Relaxed point defects in MgHfGe3O9 (R-3)

Each is one defect in a periodic cell, named by the atoms that it adds and removes. Nearby atoms may have rearranged, and its site needn't be the most stable one. Unless it was free, the lattice is the bulk crystal's, which may come from another functional.

One O vacancy (Ge48Hf16Mg16O143), relaxed in r2SCAN:
223
Lattice="9.7849 0 0 -4.8924 8.474 0 19.5698 -11.2986 27.297" pbc="T T T"
Ge 2.452 1.283 0.037
Ge 0.02 2.817 -0.001
Ge 4.872 2.821 0.011
Ge -0.021 5.653 0.012
Ge 4.913 5.657 -0.001
Ge -2.441 7.19 0.036
O 8.04 0 1.042
O 5.742 1.475 1.04
O 8.199 2.745 1.035
O 0.727 4.239 1.045
O 5.62 4.235 1.045
O 3.306 5.729 1.035
O 0.85 6.999 1.04
O 0.828 1.467 1.054
O 3.313 2.722 1.06
O -1.58 5.753 1.06
O 5.721 7.007 1.054
Hf 2.464 4.231 2.237
Hf 7.357 4.243 2.237
Hf 9.757 0 2.256
Hf 5.081 0 2.352
O 1.761 0.001 3.44
O 6.671 0.001 3.511
O 4.065 1.465 3.474
O 8.934 1.495 3.515
O 1.61 2.746 3.485
O 6.506 2.735 3.499
O -0.706 4.24 3.493
O 4.186 4.236 3.493
O 1.612 5.738 3.499
O 6.501 5.726 3.485
O -0.826 7.008 3.475
O 4.044 6.978 3.514
Ge 12.254 -1.407 4.493
Ge 2.469 1.407 4.499
Ge 4.916 2.824 4.508
Ge 9.817 2.832 4.514
Ge 0.024 5.65 4.515
Ge 4.924 5.641 4.521
Ge 7.38 -1.441 4.567
Ge 7.38 1.441 4.574
O 10.677 -1.486 5.54
O 3.186 -0.002 5.537
O 10.673 1.488 5.54
O 3.337 2.733 5.539
O 8.225 5.743 5.539
O 5.779 -1.487 5.553
O 8.08 -0.002 5.571
O 5.775 1.49 5.553
O 8.24 2.759 5.576
O 0.751 4.238 5.551
O 5.643 4.231 5.551
O 3.343 5.717 5.576
Hf 4.897 0 6.782
Hf 9.823 0 6.78
Hf 2.467 4.218 6.781
Hf 7.359 4.257 6.78
O 6.488 -2.787 8.015
O 11.376 -2.774 8.019
O 8.981 -1.479 8.018
O 13.869 -1.485 8.017
O 6.6 0.027 8.014
O 11.507 0.027 8.021
O 4.037 1.458 8.018
O 8.934 1.451 8.017
O 11.422 2.747 8.019
O 6.535 2.76 8.014
O 4.162 4.263 8.018
O 9.055 4.265 8.018
Ge 7.355 -1.413 8.936
Ge 12.25 -1.413 8.949
Ge 4.914 2.827 8.941
Ge 9.8 2.822 8.943
Ge 9.8 -2.822 9.143
Ge 14.697 -2.828 9.141
Ge 7.355 1.412 9.136
Ge 12.249 1.413 9.15
O 8.216 -2.637 10.114
O 13.111 -2.639 10.116
O 5.862 -1.547 10.112
O 10.755 -1.545 10.118
O 7.981 -0.053 10.112
O 12.879 -0.053 10.12
O 5.771 1.6 10.112
O 10.663 1.597 10.118
O 3.417 2.693 10.116
O 8.307 2.69 10.114
O 5.539 4.187 10.115
O 10.431 4.181 10.116
Mg 12.245 -4.238 10.998
Mg 17.137 -4.236 10.998
Mg 9.795 0 10.998
Mg 14.694 0 10.998
Mg 7.347 -1.413 11.71
Mg 12.24 -1.412 11.717
Mg 4.901 2.825 11.713
Mg 9.794 2.824 11.714
O 8.829 -4.134 12.584
O 13.722 -4.134 12.584
O 11.406 -3.003 12.585
O 16.298 -3.003 12.584
O 9.139 -1.337 12.583
O 14.032 -1.337 12.583
O 6.383 0.103 12.583
O 11.275 0.103 12.585
O 8.959 1.234 12.584
O 13.852 1.234 12.584
O 6.693 2.9 12.583
O 11.586 2.9 12.583
Ge 9.79 -2.825 13.481
Ge 14.683 -2.825 13.481
Ge 7.344 1.412 13.48
Ge 12.237 1.412 13.481
Ge 12.235 -4.237 13.828
Ge 17.128 -4.237 13.828
Ge 9.789 0 13.828
Ge 14.681 0 13.828
O 12.888 -5.725 14.719
O 17.78 -5.725 14.719
O 10.618 -4.06 14.718
O 15.511 -4.06 14.717
O 13.195 -2.926 14.718
O 18.088 -2.926 14.718
O 10.442 -1.488 14.719
O 15.334 -1.488 14.719
O 8.172 0.177 14.718
O 13.065 0.177 14.718
O 10.749 1.311 14.719
O 15.642 1.311 14.718
Mg 14.678 -5.649 15.602
Mg 19.571 -5.65 15.602
Mg 12.231 -1.412 15.602
Mg 17.124 -1.413 15.601
Mg 9.781 -2.825 16.318
Mg 14.672 -2.824 16.318
Mg 7.335 1.412 16.318
Mg 12.227 1.413 16.318
O 14.043 -7.009 17.187
O 18.935 -7.009 17.187
O 16.162 -5.515 17.187
O 21.055 -5.515 17.187
O 13.807 -4.425 17.187
O 18.7 -4.425 17.186
O 11.597 -2.772 17.186
O 16.488 -2.772 17.185
O 13.716 -1.277 17.187
O 18.608 -1.278 17.186
O 11.361 -0.188 17.187
O 16.253 -0.187 17.187
Ge 12.223 -4.237 18.166
Ge 17.115 -4.237 18.164
Ge 9.777 -0.001 18.165
Ge 14.669 0 18.166
Ge 14.668 -5.649 18.366
Ge 19.562 -5.648 18.365
Ge 12.222 -1.412 18.366
Ge 17.114 -1.412 18.364
O 15.418 -7.089 19.286
O 20.311 -7.089 19.286
O 13.046 -5.581 19.284
O 17.939 -5.579 19.284
O 15.539 -4.279 19.285
O 20.431 -4.278 19.284
O 12.973 -2.852 19.284
O 17.861 -2.852 19.283
O 10.599 -1.343 19.283
O 15.492 -1.343 19.285
O 13.093 -0.041 19.284
O 17.986 -0.043 19.284
Hf 17.113 -7.058 20.533
Hf 22.005 -7.065 20.533
Hf 14.665 -2.825 20.533
Hf 19.555 -2.825 20.534
O 16.248 -8.551 21.747
O 21.136 -5.574 21.747
O 13.8 -4.323 21.747
O 18.694 -4.325 21.75
O 21.274 -2.822 21.738
O 13.796 -1.329 21.747
O 18.69 -1.327 21.75
O 21.143 -8.553 21.752
O 18.836 -7.058 21.756
O 23.728 -7.061 21.756
O 16.247 -5.573 21.752
O 16.388 -2.822 21.75
Ge 19.552 -8.473 22.785
Ge 24.45 -8.473 22.783
Ge 14.66 -5.65 22.791
Ge 19.557 -5.651 22.79
Ge 17.108 -4.237 22.782
Ge 21.997 -4.241 22.772
Ge 12.213 -1.408 22.779
Ge 17.108 -1.412 22.788
O 20.41 -9.803 23.804
O 25.309 -9.804 23.807
O 22.865 -8.553 23.821
O 17.966 -8.544 23.817
O 20.287 -7.064 23.821
O 25.179 -7.062 23.821
O 17.971 -5.569 23.821
O 22.856 -5.578 23.817
O 15.519 -4.319 23.804
O 20.418 -4.318 23.807
O 17.849 -2.826 23.801
O 22.703 -2.826 23.792
Hf 14.637 -2.825 25.023
Hf 19.56 -2.825 25.035
Hf 21.999 -7.085 25.056
Hf 17.106 -7.038 25.056
O 16.329 -2.825 26.125
O 18.7 -9.8 26.27
O 23.62 -9.836 26.281
O 21.183 -8.58 26.308
O 26.034 -8.547 26.282
O 18.843 -7.06 26.281
O 23.735 -7.063 26.281
O 21.141 -5.576 26.282
O 16.291 -5.544 26.308
O 18.727 -4.287 26.281
O 23.592 -4.323 26.27
O 21.297 -2.825 26.265
Ge 26.907 -9.88 27.284
Ge 22.014 -4.243 27.283
